Relaxed structures from a DFT study of a single Cu adatom on Rh(111) with a quarter monolayer of N

They can include metastable forms and reference structures, such as a clean host or a free molecule. Learned potentials proposed many of the starting structures, and made any amorphous part.

A clean slab (N4Rh64, net moment 1.3 μB), relaxed in r2SCAN+rVV10 with the first 32 atoms held:
68
Lattice="10.7147 0 0 5.3573 9.2792 0 0 0 23.3" pbc="T T F"
Rh 1.339 0.774 2
Rh 4.018 0.774 2
Rh 6.697 0.774 2
Rh 9.375 0.774 2
Rh 2.679 3.093 2
Rh 5.357 3.093 2
Rh 8.036 3.093 2
Rh 10.715 3.093 2
Rh 4.018 5.413 2
Rh 6.697 5.413 2
Rh 9.375 5.413 2
Rh 12.054 5.413 2
Rh 5.357 7.733 2
Rh 8.036 7.733 2
Rh 10.715 7.733 2
Rh 13.393 7.733 2
Rh 2.679 1.547 4.187
Rh 5.357 1.547 4.187
Rh 8.036 1.547 4.187
Rh 10.715 1.547 4.187
Rh 4.018 3.867 4.187
Rh 6.697 3.867 4.187
Rh 9.375 3.867 4.187
Rh 12.054 3.867 4.187
Rh 5.357 6.186 4.187
Rh 8.036 6.186 4.187
Rh 10.715 6.186 4.187
Rh 13.393 6.186 4.187
Rh 6.697 8.506 4.187
Rh 9.375 8.506 4.187
Rh 12.054 8.506 4.187
Rh 14.733 8.506 4.187
Rh 4.023 2.323 6.33
Rh 6.692 2.323 6.33
Rh 9.38 2.323 6.33
Rh 12.05 2.323 6.33
Rh 5.357 4.635 6.33
Rh 10.715 4.635 6.33
Rh 6.701 6.962 6.33
Rh 9.371 6.962 6.33
Rh 12.059 6.962 6.33
Rh 14.728 6.962 6.33
Rh 8.036 9.274 6.33
Rh 13.393 9.274 6.33
Rh 0 0 6.352
Rh 5.357 0 6.352
Rh 2.679 4.64 6.352
Rh 8.036 4.64 6.352
Rh 5.357 3.093 8.479
Rh 10.715 3.093 8.479
Rh 8.036 7.733 8.479
Rh 13.393 7.733 8.479
Rh 1.299 0.75 8.611
Rh 4.059 0.75 8.611
Rh 6.656 0.75 8.611
Rh 9.416 0.75 8.611
Rh 2.679 3.14 8.611
Rh 8.036 3.14 8.611
Rh 3.978 5.39 8.611
Rh 6.737 5.39 8.611
Rh 9.335 5.39 8.611
Rh 12.095 5.39 8.611
Rh 5.357 7.78 8.611
Rh 10.715 7.78 8.611
N 2.679 1.547 9.635
N 8.036 1.547 9.635
N 5.357 6.186 9.635
N 10.715 6.186 9.635

A clean slab (N4Rh64), relaxed in PBEsol with the first 32 atoms held:
68
Lattice="10.692 0 0 5.346 9.2596 0 0 0 23.2508" pbc="T T F"
Rh 1.337 0.772 1.996
Rh 4.01 0.772 1.996
Rh 6.683 0.772 1.996
Rh 9.356 0.772 1.996
Rh 2.673 3.087 1.996
Rh 5.346 3.087 1.996
Rh 8.019 3.087 1.996
Rh 10.692 3.087 1.996
Rh 4.01 5.402 1.996
Rh 6.683 5.402 1.996
Rh 9.356 5.402 1.996
Rh 12.029 5.402 1.996
Rh 5.346 7.717 1.996
Rh 8.019 7.717 1.996
Rh 10.692 7.717 1.996
Rh 13.365 7.717 1.996
Rh 2.673 1.544 4.178
Rh 5.346 1.544 4.178
Rh 8.019 1.544 4.178
Rh 10.692 1.544 4.178
Rh 4.01 3.858 4.178
Rh 6.683 3.858 4.178
Rh 9.356 3.858 4.178
Rh 12.029 3.858 4.178
Rh 5.346 6.173 4.178
Rh 8.019 6.173 4.178
Rh 10.692 6.173 4.178
Rh 13.365 6.173 4.178
Rh 6.683 8.488 4.178
Rh 9.356 8.488 4.178
Rh 12.029 8.488 4.178
Rh 14.702 8.488 4.178
Rh 0 0 6.335
Rh 5.346 0 6.335
Rh 4.014 2.318 6.313
Rh 6.678 2.318 6.313
Rh 9.36 2.318 6.313
Rh 12.024 2.318 6.313
Rh 2.673 4.63 6.335
Rh 5.346 4.625 6.313
Rh 8.019 4.63 6.335
Rh 10.692 4.625 6.313
Rh 6.687 6.948 6.313
Rh 9.351 6.948 6.313
Rh 12.033 6.948 6.313
Rh 14.697 6.948 6.313
Rh 8.019 9.255 6.313
Rh 13.365 9.255 6.313
Rh 5.346 3.087 8.453
Rh 10.692 3.087 8.453
Rh 8.019 7.717 8.453
Rh 13.365 7.717 8.453
Rh 1.299 0.75 8.579
Rh 4.047 0.75 8.579
Rh 6.645 0.75 8.579
Rh 9.393 0.75 8.579
Rh 2.673 3.13 8.579
Rh 8.019 3.13 8.579
Rh 3.972 5.38 8.579
Rh 6.72 5.38 8.579
Rh 9.318 5.38 8.579
Rh 12.066 5.38 8.579
Rh 5.346 7.76 8.579
Rh 10.692 7.76 8.579
N 2.673 1.544 9.61
N 8.019 1.544 9.61
N 5.346 6.173 9.61
N 10.692 6.173 9.61

A clean slab (N4Rh64), relaxed in RPBE with the first 32 atoms held:
68
Lattice="10.9002 0 0 5.4501 9.4399 0 0 0 23.7036" pbc="T T F"
Rh 1.363 0.787 2.035
Rh 4.088 0.787 2.035
Rh 6.813 0.787 2.035
Rh 9.538 0.787 2.035
Rh 2.725 3.147 2.035
Rh 5.45 3.147 2.035
Rh 8.175 3.147 2.035
Rh 10.9 3.147 2.035
Rh 4.088 5.507 2.035
Rh 6.813 5.507 2.035
Rh 9.538 5.507 2.035
Rh 12.263 5.507 2.035
Rh 5.45 7.867 2.035
Rh 8.175 7.867 2.035
Rh 10.9 7.867 2.035
Rh 13.625 7.867 2.035
Rh 2.725 1.574 4.26
Rh 5.45 1.574 4.26
Rh 8.175 1.574 4.26
Rh 10.9 1.574 4.26
Rh 4.088 3.934 4.26
Rh 6.813 3.934 4.26
Rh 9.538 3.934 4.26
Rh 12.263 3.934 4.26
Rh 5.45 6.294 4.26
Rh 8.175 6.293 4.26
Rh 10.9 6.294 4.26
Rh 13.625 6.293 4.26
Rh 6.813 8.654 4.26
Rh 9.538 8.654 4.26
Rh 12.263 8.654 4.26
Rh 14.988 8.654 4.26
Rh 4.092 2.363 6.429
Rh 6.808 2.363 6.429
Rh 9.542 2.363 6.429
Rh 12.258 2.363 6.429
Rh 5.45 4.715 6.429
Rh 10.9 4.715 6.429
Rh 6.817 7.083 6.429
Rh 9.533 7.083 6.429
Rh 12.267 7.083 6.429
Rh 14.983 7.083 6.429
Rh 8.175 9.435 6.429
Rh 13.625 9.435 6.429
Rh 0 0 6.46
Rh 5.45 0 6.46
Rh 2.725 4.72 6.46
Rh 8.175 4.72 6.46
Rh 5.45 3.147 8.606
Rh 10.9 3.147 8.606
Rh 8.175 7.867 8.606
Rh 13.625 7.867 8.606
Rh 1.327 0.766 8.758
Rh 4.123 0.766 8.758
Rh 6.777 0.766 8.758
Rh 9.573 0.766 8.758
Rh 2.725 3.188 8.758
Rh 8.175 3.188 8.758
Rh 4.052 5.486 8.758
Rh 6.848 5.486 8.758
Rh 9.502 5.486 8.758
Rh 12.299 5.486 8.758
Rh 5.45 7.908 8.758
Rh 10.9 7.908 8.758
N 2.725 1.574 9.782
N 8.175 1.574 9.782
N 5.45 6.294 9.782
N 10.9 6.294 9.782
